Relaxed structures: I-42d CdSnP2(110) on Fd-3m Ge(110)

1 cell of CdSnP2(110) on 2 of Ge(110), with [1-1-1] along [1-1-2]; the film is strained by −2.1% and −4.3% in the plane and +2.4% along its normal. The learned potential PET-MAD placed the film on the substrate, for up to three pairs of terminations. DFT then relaxed up to 6 Å on each side of the interface, with the rest of the substrate held and the rest of the film rigid, and the same atoms of each slab alone.

The interface (11 Cd, 44 Ge, 4 H, 22 P and 11 Sn atoms), relaxed in r2SCAN+rVV10:
92
Lattice="4.0008 5.658 0 -4.0008 5.658 0 0 0 60.48" pbc="T T F"
H 0.011 1.942 7.692
H -1.999 5.136 7.688
H 2.002 5.136 7.688
H 0.011 7.6 7.692
Ge 0.004 2.852 8.934
Ge -1.997 4.229 8.934
Ge 2.004 4.229 8.934
Ge 0.004 8.509 8.934
Ge 0.004 1.418 10.905
Ge -1.997 5.659 10.905
Ge 2.004 5.659 10.905
Ge 0.004 7.076 10.905
Ge 0.002 2.829 12.908
Ge -1.998 4.246 12.907
Ge 2.003 4.246 12.907
Ge 0.002 8.487 12.908
Ge 0 1.414 14.908
Ge -2 5.658 14.908
Ge 2 5.658 14.908
Ge 0 7.073 14.908
Ge 0 2.829 16.908
Ge -2 4.244 16.908
Ge 2 4.244 16.908
Ge 0 8.487 16.908
Ge 0 1.414 18.909
Ge -2 5.658 18.909
Ge 2 5.658 18.909
Ge 0 7.073 18.909
Ge 0 2.829 20.909
Ge -2 4.244 20.909
Ge 2 4.244 20.909
Ge 0 8.487 20.909
Ge 0 1.414 22.91
Ge -2 5.658 22.91
Ge 2 5.658 22.91
Ge 0 7.073 22.91
Ge 0.002 2.83 24.931
Ge -2.003 4.244 24.905
Ge 2.002 4.244 24.895
Ge -0.003 8.488 24.915
Ge -0.021 1.41 26.949
Ge 1.997 5.637 26.89
Ge -1.999 5.681 26.887
Ge 0.02 7.068 26.916
Ge 0.056 2.927 28.91
Ge -2.019 4.247 28.865
Ge 2.023 4.354 28.944
Ge -0.055 8.543 28.877
Sn -1.953 5.899 30.92
P -0.007 7.432 30.92
P 0.003 1.734 30.964
Cd 1.959 5.877 30.993
Sn 0.005 3.185 33.078
P -1.996 4.645 33.088
Cd 0.01 8.756 33.084
P 2.013 4.629 33.191
P -0.009 1.814 35.183
Cd -1.995 5.956 35.27
Sn 2.005 5.992 35.272
P 0.019 7.465 35.289
Cd 0.013 3.132 37.39
P -2.012 4.62 37.433
P 2.03 4.635 37.362
Sn 0.005 8.804 37.399
Sn -1.994 5.974 39.533
Cd 2.013 5.963 39.543
P -0.012 7.45 39.501
P 0.031 1.806 39.572
P -1.971 4.635 41.644
Sn 0.005 3.146 41.681
P 1.988 4.62 41.715
Cd 0.014 8.79 41.672
P -0.012 1.792 43.783
Cd -1.988 5.963 43.825
Sn 2.007 5.974 43.815
P 0.031 7.464 43.854
P 2.03 4.635 45.926
Cd 0.013 3.132 45.954
P -2.012 4.62 45.997
Sn 0.005 8.804 45.963
P 0.042 1.841 48.137
Sn -1.997 5.987 48.075
Cd 2.018 6.003 48.054
P -0.019 7.487 48.114
P -1.995 4.599 50.148
P 2.07 4.658 50.237
Sn 0.052 3.206 50.259
Cd 0.016 8.706 50.424
Cd -1.912 6.345 51.938
Sn 1.933 6.424 51.971
P -0.007 2.03 52.483
P 0.043 7.628 52.799

The strained slab of I-42d CdSnP2(110) alone (11 Cd, 22 P and 11 Sn atoms), relaxed in r2SCAN+rVV10:
44
Lattice="4.0008 5.658 0 -4.0008 5.658 0 0 0 35.84" pbc="T T F"
P 0.004 7.625 6.77
P 0.051 2.04 7.11
Sn -1.886 6.441 7.639
Cd 1.958 6.359 7.652
Cd -0.006 8.683 9.162
Sn -0.021 3.207 9.328
P -2.054 4.643 9.346
P 2.026 4.609 9.441
P -0.01 1.844 11.445
Cd -1.998 5.989 11.536
Sn 2.025 5.997 11.518
P 0.038 7.487 11.486
Cd 0.009 3.134 13.629
P 2.025 4.637 13.601
Sn 0 8.806 13.638
P -2.017 4.622 13.671
P -0.017 7.452 15.739
P 0.026 1.808 15.81
Sn -1.998 5.976 15.772
Cd 2.008 5.965 15.781
Sn 0 3.148 17.92
P -1.975 4.637 17.883
Cd 0.009 8.792 17.911
P 1.984 4.622 17.953
P -0.017 1.794 20.021
Cd -1.992 5.965 20.063
Sn 2.002 5.976 20.054
P 0.026 7.466 20.092
Cd 0.009 3.134 22.192
P -2.017 4.622 22.235
P 2.025 4.637 22.165
Sn 0 8.806 22.201
Sn -2.002 5.989 24.313
Cd 2.013 6.005 24.293
P 0.038 1.843 24.376
P -0.024 7.489 24.352
P -2 4.601 26.387
Sn 0.048 3.208 26.497
P 2.065 4.66 26.475
Cd 0.012 8.708 26.662
Cd -1.917 6.347 28.177
Sn 1.928 6.426 28.209
P -0.012 2.032 28.721
P 0.038 7.63 29.037
